Relaxed structures from a DFT study of Al-Ir divacancy in Al3Ir (P63/mmc)

They can include metastable forms and reference structures, such as a clean host or a free molecule. Learned potentials proposed many of the starting structures, and made any amorphous part.

A periodic cell (Al143Ir47), relaxed in r2SCAN:
190
Lattice="12.8153 -7.3989 0 0 14.7978 0 0 0 15.4911" pbc="T T T"
Al 8.584 -2.53 0.637
Al 4.207 -2.425 0.643
Al 6.39 1.235 0.639
Al 10.686 1.184 0.645
Al 8.571 4.957 0.63
Al 12.798 4.957 0.65
Al 12.738 -2.538 0.704
Al 2.103 1.267 0.742
Al 4.317 4.925 0.691
Al 6.388 8.598 0.67
Al 2.158 8.659 0.674
Al 10.671 -6.114 0.819
Ir 0.04 2.515 1.826
Ir 10.614 -1.251 1.924
Al 8.505 -0.033 1.941
Ir 8.569 2.417 1.949
Ir 4.411 2.499 1.912
Al 10.7 3.62 1.932
Ir 10.653 6.031 1.886
Ir 6.484 6.181 1.93
Ir 0.007 9.803 1.942
Ir 4.221 9.911 1.931
Ir 8.42 9.907 1.881
Al 6.34 11.129 1.895
Ir 6.336 -1.21 1.952
Al 12.788 -0.076 2.036
Al 4.2 0.058 2.031
Al 6.486 3.729 1.983
Al 2.091 11.102 2.011
Ir 2.095 13.57 1.96
Al 2.16 6.124 2.093
Al 8.626 7.444 2.053
Al 12.705 7.399 2.116
Al 10.641 -3.753 2.224
Al 2.222 3.587 2.281
Al 4.344 7.429 2.272
Al 4.27 -2.46 3.27
Al 8.507 -2.501 3.279
Al 6.41 1.247 3.276
Al 10.686 1.188 3.281
Al 8.614 4.936 3.275
Al 12.784 4.978 3.299
Al 6.489 8.691 3.314
Al 4.241 4.937 3.415
Al 2.111 8.517 3.389
Al 1.738 1.244 3.482
Al 0.097 4.689 3.492
Al 11.735 -5.571 3.901
Al 8.812 -5.029 4.373
Al 10.682 6.401 4.403
Al 10.735 -1.311 4.486
Al 2.181 -1.217 4.519
Al 6.43 -1.238 4.516
Al 4.208 2.413 4.478
Al 8.577 2.451 4.508
Al 6.432 6.127 4.498
Al 0.033 9.912 4.513
Al 4.245 9.869 4.499
Al 2.047 3.793 5.341
Al 4.088 7.277 5.347
Al 0.039 0.088 5.605
Al 0.099 7.394 5.64
Al 10.727 -3.734 5.683
Ir 8.536 -2.503 5.823
Ir 4.337 -2.449 5.813
Al 8.634 -0.042 5.824
Ir 6.523 1.171 5.822
Ir 10.736 1.266 5.819
Al 6.434 3.63 5.826
Al 10.713 3.751 5.788
Ir 8.544 4.882 5.816
Al 8.458 7.355 5.848
Ir 6.291 8.553 5.828
Al 6.432 11.018 5.769
Ir 0.031 12.38 5.832
Ir 12.743 -2.403 5.95
Al 4.356 0.005 5.869
Ir 2.264 1.222 5.91
Ir 4.348 4.834 5.896
Ir 10.566 8.563 5.941
Ir 2.124 8.772 5.876
Al 2.171 11.18 5.874
Al 2.153 6.11 6.845
Al 0.076 2.514 6.903
Al 8.572 -4.938 7.081
Al 6.45 -1.279 7.134
Al 10.764 -1.254 7.137
Al 2.112 -1.15 7.144
Al 4.18 2.534 7.13
Al 8.579 2.462 7.131
Al 6.267 6.175 7.119
Al 10.718 6.2 7.09
Al 4.265 9.74 7.118
Al 0.022 9.838 7.134
Al 6.386 1.236 8.349
Al 8.533 4.969 8.34
Al 4.263 12.295 8.346
Al 10.743 -6.131 8.394
Al 8.583 -2.483 8.361
Al 10.691 1.221 8.368
Al 2.098 1.286 8.398
Al 0.079 4.907 8.391
Al 12.812 4.931 8.365
Al 4.196 4.95 8.388
Al 2.131 8.545 8.366
Al 6.429 8.625 8.357
Ir 8.549 -4.918 9.697
Al 6.41 -3.701 9.678
Al 10.699 -3.693 9.683
Ir 6.403 -1.237 9.698
Ir 10.667 -1.223 9.723
Al 4.262 -0.009 9.679
Al 8.532 0.003 9.683
Ir 0.014 2.461 9.71
Ir 4.272 2.461 9.734
Ir 8.534 2.467 9.695
Ir 12.801 2.455 9.713
Al 2.141 3.699 9.727
Al 6.399 3.709 9.67
Al 10.67 3.697 9.682
Ir 2.146 6.165 9.713
Ir 6.418 6.177 9.71
Ir 10.689 6.158 9.704
Al 0 7.385 9.684
Al 4.279 7.399 9.684
Al 8.563 7.41 9.677
Ir 4.279 9.861 9.712
Al 2.132 11.072 9.682
Ir 2.132 13.543 9.711
Al 0.006 14.793 9.687
Al 8.538 -2.463 10.997
Al 12.81 -2.457 11.014
Al 2.142 1.217 11.027
Al 6.399 1.237 10.996
Al 10.676 1.231 11.009
Al 4.282 4.932 11.022
Al 8.537 4.935 10.986
Al 2.135 8.624 11.008
Al 6.408 8.633 11.001
Al 10.683 8.627 11.019
Al 0 12.326 11.002
Al 4.273 12.321 10.998
Al 8.544 -4.927 12.248
Al 0.002 2.479 12.248
Al 6.401 -1.229 12.253
Al 10.672 -1.24 12.26
Al 4.268 2.464 12.274
Al 8.537 2.472 12.251
Al 10.674 6.15 12.251
Al 2.14 6.16 12.268
Al 6.405 6.171 12.257
Al 0.002 9.865 12.262
Al 4.264 9.853 12.261
Al 2.141 13.546 12.265
Ir 8.535 4.923 13.545
Al 12.81 -7.396 13.554
Al 10.669 -3.708 13.596
Ir 4.274 -2.464 13.567
Ir 8.537 -2.465 13.554
Ir 12.804 -2.468 13.573
Al 4.273 -0.002 13.584
Al 8.543 0 13.565
Al 12.812 -0.001 13.592
Ir 2.136 1.232 13.588
Ir 6.411 1.23 13.557
Ir 10.683 1.232 13.572
Al 2.123 3.698 13.625
Al 6.398 3.697 13.582
Al 10.679 3.705 13.582
Ir 4.259 4.931 13.59
Al 4.261 7.394 13.619
Al 8.537 7.391 13.559
Ir 2.134 8.635 13.575
Ir 6.393 8.621 13.562
Ir 10.669 8.625 13.582
Al 2.136 11.103 13.599
Al 6.408 11.092 13.561
Ir 0.002 12.337 13.561
Al 12.786 -4.972 14.858
Al 10.671 -1.254 14.883
Al 2.1 -1.18 14.907
Al 6.414 -1.25 14.9
Al 4.258 2.457 14.9
Al 8.548 2.46 14.897
Al 2.086 6.168 14.938
Al 6.423 6.163 14.889
Al 10.683 6.222 14.881
Al 8.537 9.817 14.878
Al -0.001 9.87 14.898
Al 4.285 9.884 14.896

A periodic cell (Al143Ir47), relaxed in r2SCAN:
190
Lattice="12.8153 -7.3989 0 0 14.7978 0 0 0 15.4911" pbc="T T T"
Al 10.834 -6.248 0.627
Al 8.567 -2.479 0.624
Al 4.298 -2.436 0.587
Al 6.259 1.153 0.627
Al 10.648 1.216 0.612
Al 0.116 4.857 0.644
Al 4.162 4.856 0.644
Al 8.523 4.919 0.625
Al 12.795 4.963 0.587
Al 6.445 8.616 0.612
Al 2.139 8.797 0.637
Al 2.138 1.454 0.717
Ir 12.763 -4.92 1.845
Ir 4.329 2.478 1.845
Ir 8.529 -4.918 1.941
Al 10.667 -3.69 1.923
Ir 10.646 -1.204 1.945
Al 8.479 0.006 1.928
Ir 8.564 2.481 1.941
Al 6.425 3.709 1.925
Al 10.69 3.694 1.894
Ir 6.447 6.195 1.945
Al 0.02 7.407 1.899
Al 4.257 7.407 1.898
Al 8.614 7.404 1.928
Ir 0.038 9.892 1.931
Ir 4.239 9.892 1.931
Al 6.402 11.093 1.894
Ir 6.311 -1.222 1.955
Ir 2.139 6.095 1.98
Ir 10.782 6.177 1.955
Al 2.139 11.449 1.964
Al 0.378 -0.075 2.083
Al 3.9 -0.075 2.083
Al 2.139 3.58 2.341
Al 10.736 -6.173 3.215
Al 6.356 1.225 3.215
Al 10.661 1.229 3.236
Al 2.139 8.627 3.239
Al 6.432 8.628 3.236
Al 8.463 -2.446 3.266
Al 12.748 -2.399 3.259
Al 12.725 4.826 3.298
Al 4.344 5.001 3.259
Al 8.63 4.953 3.266
Al 4.367 12.225 3.298
Ir 2.139 1.202 3.765
Al 2.139 13.458 4.055
Al 12.797 -4.889 4.38
Al 4.295 2.51 4.38
Al 8.574 -4.944 4.483
Al 6.293 -1.153 4.527
Al 10.619 -1.213 4.501
Al 12.806 2.389 4.491
Al 8.519 2.455 4.483
Al 2.138 6.056 4.519
Al 6.474 6.186 4.501
Al 10.8 6.246 4.527
Al 4.286 9.788 4.491
Al 0.49 0.218 5.66
Al 3.787 0.218 5.661
Al 2.139 11.119 5.696
Ir 10.787 -6.176 5.787
Al 6.387 -3.671 5.777
Al 10.691 -3.705 5.782
Ir 8.561 -2.479 5.804
Al 8.478 0.004 5.834
Ir 6.305 1.222 5.787
Ir 10.668 1.22 5.8
Al 2.139 3.226 5.752
Al 6.402 3.694 5.78
Al 10.705 3.728 5.777
Ir 0.042 4.874 5.819
Ir 4.235 4.874 5.819
Ir 8.531 4.92 5.804
Al 0.02 7.353 5.821
Al 4.257 7.353 5.821
Al 8.614 7.402 5.834
Ir 6.424 8.62 5.8
Ir 2.139 8.659 5.795
Ir 4.257 -2.421 5.853
Ir 0.02 12.376 5.853
Al 8.52 -4.898 7.116
Al 12.748 -4.917 7.144
Al 6.25 -1.163 7.107
Al 10.66 -1.246 7.123
Al 4.345 2.483 7.144
Al 8.572 2.501 7.116
Al 2.139 5.996 7.11
Al 6.432 6.152 7.123
Al 10.842 6.236 7.107
Al 0.032 9.873 7.112
Al 4.246 9.872 7.112
Al 2.139 13.444 7.112
Al 2.139 1.199 7.853
Al 8.471 -2.419 8.347
Al 8.621 4.98 8.347
Al 2.138 8.551 8.34
Al 10.651 -6.144 8.361
Al 12.786 -2.479 8.38
Al 10.695 1.229 8.361
Al 6.443 1.255 8.361
Al 4.306 4.92 8.38
Al 6.398 8.627 8.361
Al 0.024 12.3 8.388
Al 4.254 12.299 8.388
Al 0.05 0.024 9.578
Al 4.228 0.023 9.578
Al 2.139 3.622 9.603
Ir 12.757 -4.911 9.723
Al 10.643 -3.686 9.679
Ir 6.38 -1.213 9.669
Ir 10.663 -1.227 9.676
Al 8.536 0.012 9.7
Ir 4.336 2.488 9.723
Ir 8.576 2.478 9.672
Al 6.45 3.713 9.68
Al 10.711 3.708 9.698
Ir 2.139 6.109 9.68
Ir 6.43 6.172 9.676
Ir 10.712 6.186 9.669
Al 0.006 7.367 9.695
Al 4.271 7.367 9.694
Al 8.557 7.411 9.7
Ir 0.01 9.831 9.67
Ir 4.268 9.831 9.67
Ir 8.517 9.877 9.673
Al 2.139 11.057 9.688
Al 6.382 11.107 9.699
Ir 2.139 13.503 9.742
Al 2.139 1.179 10.863
Al 10.726 -6.175 10.996
Al 8.538 -2.467 10.998
Al 4.225 -2.413 10.999
Al 6.366 1.224 10.996
Al 10.699 1.233 10.999
Al 0.014 4.885 11.01
Al 4.263 4.885 11.01
Al 8.555 4.932 10.998
Al 2.139 8.614 11
Al 6.393 8.631 10.999
Al 0.052 12.385 10.999
Al 6.38 -1.24 12.232
Al 10.69 -1.235 12.24
Al 0.066 2.398 12.234
Al 4.211 2.398 12.234
Al 8.526 2.435 12.235
Al 2.138 6.151 12.249
Al 6.403 6.163 12.24
Al 10.713 6.16 12.232
Al 8.566 9.833 12.235
Al 0.031 9.907 12.232
Al 4.247 9.908 12.232
Al 2.138 -1.214 12.395
Al 10.718 -3.721 13.522
Ir 4.357 -2.513 13.51
Ir 2.139 1.262 13.516
Al 6.375 3.678 13.524
Al 10.631 3.663 13.539
Ir 12.736 4.886 13.51
Al 0.01 7.423 13.538
Al 4.267 7.423 13.537
Al 6.462 11.062 13.54
Ir 8.582 -2.494 13.562
Al 8.539 -0.03 13.559
Ir 6.383 1.2 13.557
Ir 10.661 1.206 13.554
Al 2.139 3.716 13.58
Ir 8.511 4.904 13.562
Ir 0.016 4.954 13.566
Ir 4.261 4.954 13.566
Al 8.554 7.369 13.559
Ir 6.432 8.604 13.554
Ir 10.709 8.599 13.556
Ir 2.139 8.687 13.57
Al 4.232 -0.049 13.666
Al 2.139 11.185 13.698
Al 0.045 14.749 13.667
Al 0.019 2.465 14.831
Al 4.258 2.464 14.831
Al 8.622 -4.972 14.886
Al 6.433 -1.278 14.866
Al 10.734 -1.266 14.883
Al 8.472 2.426 14.886
Al 12.769 2.478 14.861
Al 6.357 6.134 14.883
Al 10.659 6.12 14.867
Al 2.139 6.248 14.911
Al 4.323 9.877 14.861
Al 2.138 -1.061 15.459

A periodic cell (Al143Ir47), relaxed in r2SCAN:
190
Lattice="12.8153 -7.3989 0 0 14.7978 0 0 0 15.4911" pbc="T T T"
Al 2.013 6.094 0.012
Al 4.261 -2.451 0.626
Al 10.743 1.189 0.628
Al 2.13 1.31 0.628
Al 6.395 1.261 0.626
Al 4.315 4.897 0.615
Al 8.551 4.915 0.626
Al 6.34 8.593 0.642
Al 2.127 8.687 0.615
Al 0.018 12.307 0.626
Al 10.68 -6.033 0.653
Al 8.659 -2.533 0.653
Al 12.603 -2.589 0.761
Ir 10.611 -1.166 1.84
Ir 0.024 2.372 1.84
Ir 8.557 -4.925 1.928
Al 6.424 -3.698 1.933
Ir 6.353 -1.212 1.943
Al 4.23 0.039 1.946
Al 8.507 0.014 1.899
Ir 4.253 2.503 1.927
Ir 8.51 2.483 1.93
Al 10.693 3.643 1.946
Al 2.072 3.906 1.934
Ir 10.67 6.108 1.943
Ir 6.41 6.182 1.92
Al 0.147 7.24 1.934
Al 4.067 7.28 1.934
Al 8.553 7.412 1.933
Al 12.81 7.36 1.9
Ir 0.023 9.83 1.927
Ir 4.288 9.858 1.92
Ir 2.134 13.527 1.93
Al 6.384 3.727 2.014
Al 2.149 11.063 2.014
Al 10.775 -3.645 2.426
Al 10.765 1.135 3.249
Al 2.094 1.356 3.249
Al 6.316 8.579 3.24
Al 10.728 -6.147 3.299
Al 4.28 -2.445 3.251
Al 8.585 -2.434 3.299
Al 6.43 1.228 3.257
Al 8.566 4.928 3.251
Al 0.007 12.352 3.257
Al 4.071 5.003 3.392
Al 2.097 8.422 3.392
Al 1.363 5.719 3.761
Al 11.034 -1.43 4.278
Al 0.006 2.869 4.279
Al 6.43 -1.248 4.503
Al 2.16 -1.15 4.477
Al 8.628 2.445 4.477
Al 4.333 2.487 4.492
Al 6.406 6.101 4.486
Al 10.678 6.191 4.503
Al 8.483 9.83 4.458
Al 0.049 9.907 4.492
Al 4.215 9.895 4.486
Al 10.652 -3.716 5.5
Al 4.14 7.322 5.501
Al 8.658 -0.047 5.721
Al 0.017 0.122 5.722
Al 2.202 3.773 5.678
Al 0.097 7.419 5.678
Ir 8.476 -2.497 5.841
Ir 4.296 -2.406 5.799
Al 4.329 0.042 5.819
Ir 6.509 1.203 5.801
Ir 2.208 1.279 5.803
Ir 10.756 1.272 5.803
Al 6.506 3.662 5.841
Al 10.745 3.728 5.819
Ir 8.609 4.923 5.799
Al 8.494 7.387 5.831
Ir 6.326 8.585 5.786
Ir 10.62 8.588 5.841
Al 6.373 11.061 5.832
Al 2.153 11.202 5.84
Ir 0.025 12.433 5.801
Ir 4.413 4.864 5.896
Ir 0.034 4.952 5.865
Ir 2.147 8.788 5.896
Al 12.799 -4.858 7.009
Al 10.736 -1.285 7.008
Al 2.174 6.187 6.953
Al 8.619 -4.889 7.097
Al 2.146 -1.159 7.113
Al 6.459 -1.226 7.12
Al 8.613 2.437 7.113
Al 4.283 2.509 7.128
Al 6.333 6.198 7.117
Al 10.711 6.206 7.12
Al 4.263 9.784 7.117
Al 0.043 9.854 7.128
Al 4.287 -2.476 8.341
Al 10.725 1.19 8.342
Al 2.122 1.293 8.342
Al 8.543 4.949 8.341
Al 6.446 8.654 8.342
Al 10.723 -6.138 8.359
Al 8.59 -2.444 8.359
Al 6.431 1.247 8.352
Al 0.057 4.965 8.361
Al 4.255 4.955 8.388
Al 2.147 8.605 8.388
Al 0.024 12.345 8.352
Ir 8.575 -4.915 9.678
Al 6.437 -3.684 9.673
Al 10.719 -3.677 9.663
Ir 2.15 -1.234 9.68
Ir 6.426 -1.218 9.688
Ir 10.7 -1.213 9.662
Al 0.022 0.008 9.676
Al 4.283 0.004 9.66
Al 8.562 0.014 9.675
Ir 0.028 2.473 9.662
Ir 4.283 2.47 9.689
Ir 8.55 2.478 9.68
Al 2.154 3.717 9.683
Al 6.413 3.718 9.687
Al 10.688 3.706 9.66
Ir 2.164 6.181 9.704
Ir 6.436 6.188 9.691
Ir 10.702 6.174 9.688
Al 0.025 7.405 9.684
Al 4.299 7.414 9.675
Al 8.572 7.415 9.673
Ir 0.009 9.872 9.689
Ir 4.305 9.878 9.691
Al 2.155 11.093 9.686
Al 10.703 -6.151 10.993
Al 4.295 -2.469 10.993
Al 8.568 -2.453 10.993
Al 2.164 1.243 10.985
Al 6.415 1.239 10.997
Al 10.702 1.252 10.985
Al 0.061 4.967 11.006
Al 4.256 4.964 11.002
Al 8.553 4.954 10.993
Al 2.156 8.603 11.002
Al 6.426 8.642 10.997
Al 0.009 12.334 10.997
Al 8.564 -4.921 12.24
Al 2.158 -1.211 12.236
Al 6.421 -1.227 12.248
Al 10.734 -1.224 12.221
Al 0.035 2.508 12.221
Al 4.276 2.502 12.239
Al 8.574 2.475 12.236
Al 6.377 6.183 12.246
Al 10.692 6.173 12.248
Al 0.033 9.85 12.239
Al 4.272 9.829 12.246
Al 2.164 6.182 12.411
Ir 8.54 -2.477 13.545
Al 0.011 0.031 13.533
Al 8.576 -0.007 13.532
Ir 10.724 1.23 13.544
Ir 2.156 1.272 13.544
Al 6.463 3.686 13.55
Ir 4.358 4.894 13.518
Al 8.537 7.397 13.539
Ir 10.669 8.634 13.545
Ir 2.145 8.725 13.518
Al 6.404 11.093 13.539
Al 2.153 11.152 13.549
Al 10.674 -3.703 13.576
Ir 12.795 -2.479 13.559
Ir 4.291 -2.433 13.553
Al 4.297 0.024 13.555
Ir 6.449 1.228 13.557
Al 10.713 3.708 13.555
Ir 8.583 4.931 13.553
Ir 6.383 8.617 13.567
Ir 0.017 12.369 13.557
Al 2.161 3.765 13.664
Al 0.069 7.387 13.664
Al 4.215 7.366 13.729
Al 10.686 -1.234 14.829
Al 0.003 2.472 14.829
Al 2.139 -1.184 14.879
Al 6.456 -1.248 14.893
Al 8.589 2.444 14.879
Al 4.298 2.473 14.86
Al 6.432 6.146 14.867
Al 10.69 6.214 14.893
Al 8.502 9.841 14.882
Al 0.02 9.884 14.859
Al 4.267 9.896 14.867

A periodic cell (Al143Ir47), relaxed in r2SCAN:
190
Lattice="12.8153 -7.3989 0 0 14.7978 0 0 0 15.4911" pbc="T T T"
Al 12.803 -2.54 0.627
Al 4.217 -2.414 0.626
Al 6.367 1.21 0.623
Al 10.652 1.18 0.621
Al 4.291 4.931 0.62
Al 8.572 4.99 0.64
Al 12.805 4.99 0.613
Al 2.151 8.621 0.625
Al 8.578 -2.509 0.674
Al 6.453 8.613 0.687
Al 10.684 -6.158 0.833
Al 2.105 1.228 0.752
Ir 8.455 -4.872 1.822
Ir 6.296 -1.194 1.942
Ir 10.68 -1.245 1.927
Ir 8.563 2.389 1.94
Ir 12.804 2.397 1.939
Ir 0.088 2.519 1.855
Ir 4.38 2.528 1.871
Al 10.678 3.631 1.898
Al 6.49 3.716 1.927
Ir 10.721 6.054 1.888
Ir 2.183 6.161 1.944
Ir 6.441 6.165 1.932
Al 0.01 7.346 1.913
Ir 4.201 9.877 1.928
Al 2.084 11.081 1.931
Al 6.333 11.125 1.909
Ir 2.084 13.524 1.884
Al 8.503 -0.086 1.983
Al 2.204 3.681 2.01
Al 4.326 7.427 1.986
Al 12.771 -7.341 2.14
Al 10.695 -3.754 2.147
Al 4.17 0.059 2.083
Al 8.626 7.409 2.166
Al 6.409 1.249 3.24
Al 10.661 1.202 3.245
Al 4.314 4.948 3.24
Al 12.755 4.895 3.24
Al 12.794 -2.485 3.257
Al 8.626 4.989 3.296
Al 2.12 8.577 3.258
Al 4.246 12.289 3.251
Al 8.478 -2.711 3.385
Al 6.661 8.749 3.395
Al 1.982 1.271 3.72
Al 9.62 9.224 3.858
Al 12.449 -4.969 4.335
Al 4.267 2.489 4.417
Al 10.787 6.458 4.39
Al 2.099 13.481 4.429
Al 10.588 -1.25 4.468
Al 6.335 -1.196 4.5
Al 12.793 2.438 4.489
Al 8.528 2.51 4.486
Al 2.098 6.049 4.504
Al 6.395 6.207 4.474
Al 4.284 9.785 4.474
Al 8.511 7.459 5.538
Al 10.521 -3.68 5.622
Al 2.029 3.323 5.747
Al 6.421 11.078 5.694
Ir 12.76 -2.51 5.813
Al 12.751 -0.045 5.808
Al 3.984 0.132 5.805
Al 8.47 0.09 5.826
Al 0.27 0.158 5.801
Ir 6.309 1.281 5.803
Ir 10.644 1.293 5.805
Al 6.362 3.738 5.799
Al 10.68 3.792 5.753
Ir 4.161 4.848 5.802
Ir 8.491 4.935 5.827
Al 4.173 7.315 5.845
Ir 2.062 8.59 5.804
Al 2.137 11.041 5.782
Ir 0.047 12.333 5.805
Ir 4.234 12.342 5.809
Ir 10.751 -6.191 5.936
Ir 8.461 -2.322 5.874
Ir 6.249 8.584 5.881
Al 8.502 9.846 6.926
Al 10.693 6.24 7.049
Al 12.633 -4.852 7.132
Al 10.588 -1.266 7.112
Al 6.308 -1.206 7.098
Al 8.538 2.534 7.118
Al 12.788 2.458 7.111
Al 2.07 6.012 7.101
Al 6.454 6.222 7.115
Al 4.259 9.842 7.116
Al 4.281 2.51 7.158
Al 2.11 13.449 7.153
Al 2.058 1.227 7.779
Al 2.108 8.561 8.339
Al 8.45 -2.497 8.36
Al 12.733 -2.455 8.373
Al 10.653 1.225 8.356
Al 6.401 1.256 8.355
Al 12.764 4.916 8.354
Al 4.294 4.955 8.356
Al 8.577 4.983 8.358
Al 6.41 8.663 8.381
Al 10.591 8.659 8.408
Al 4.254 12.295 8.368
Al 0.017 0.034 9.548
Al 4.191 0.036 9.541
Al 2.119 3.64 9.543
Ir 12.741 -4.896 9.723
Al 10.62 -3.683 9.681
Ir 6.342 -1.215 9.684
Ir 10.64 -1.22 9.684
Al 8.499 0 9.675
Al 12.793 -0.02 9.696
Ir 12.79 2.439 9.675
Ir 4.316 2.506 9.725
Ir 8.545 2.471 9.676
Al 6.425 3.718 9.68
Al 10.672 3.702 9.694
Ir 2.114 6.129 9.668
Ir 6.409 6.177 9.686
Ir 10.68 6.176 9.675
Al 4.253 7.382 9.688
Al 8.534 7.414 9.698
Ir 4.241 9.844 9.692
Ir 8.493 9.879 9.664
Al 2.107 11.065 9.662
Al 6.36 11.107 9.708
Ir 2.105 13.505 9.713
Al 2.116 1.234 10.837
Al 10.711 -6.17 11.017
Al 8.517 -2.452 10.993
Al 4.228 -2.429 10.994
Al 6.346 1.226 10.988
Al 10.656 1.229 10.993
Al 0.006 4.895 10.994
Al 4.231 4.894 10.989
Al 8.528 4.935 10.996
Al 2.118 8.631 10.988
Al 6.38 8.627 11.003
Al 0.004 12.363 10.982
Al 2.122 -1.195 12.235
Al 6.385 -1.232 12.245
Al 10.676 -1.242 12.238
Al 4.221 2.443 12.242
Al 0.029 2.451 12.246
Al 8.515 2.453 12.239
Al 12.795 2.48 12.237
Al 2.122 6.163 12.236
Al 6.375 6.158 12.241
Al 10.668 6.152 12.236
Al 4.255 9.879 12.247
Al 8.536 9.861 12.221
Ir 8.549 -2.467 13.548
Ir 12.808 -2.458 13.546
Ir 2.13 1.223 13.529
Ir 6.402 1.226 13.545
Ir 4.247 4.94 13.548
Ir 12.801 4.929 13.534
Al 12.806 7.394 13.542
Ir 2.119 8.641 13.546
Al 10.683 -3.715 13.561
Ir 4.274 -2.468 13.551
Al 4.267 -0.005 13.562
Al 8.535 -0.005 13.562
Al 12.803 0.006 13.554
Ir 10.665 1.234 13.55
Al 2.118 3.691 13.565
Al 6.378 3.693 13.556
Al 10.659 3.703 13.568
Ir 8.517 4.927 13.551
Al 4.252 7.405 13.564
Al 8.531 7.393 13.557
Ir 6.393 8.62 13.555
Ir 10.671 8.617 13.574
Al 2.129 11.11 13.56
Al 6.413 11.09 13.563
Al 8.57 9.836 14.845
Al 12.796 -4.991 14.868
Al 6.414 -1.258 14.894
Al 10.677 -1.265 14.874
Al 2.112 -1.193 14.859
Al 4.235 2.451 14.866
Al 8.52 2.471 14.888
Al 12.8 2.47 14.885
Al 2.12 6.152 14.885
Al 6.409 6.179 14.879
Al 10.679 6.221 14.872
Al 4.295 9.871 14.889
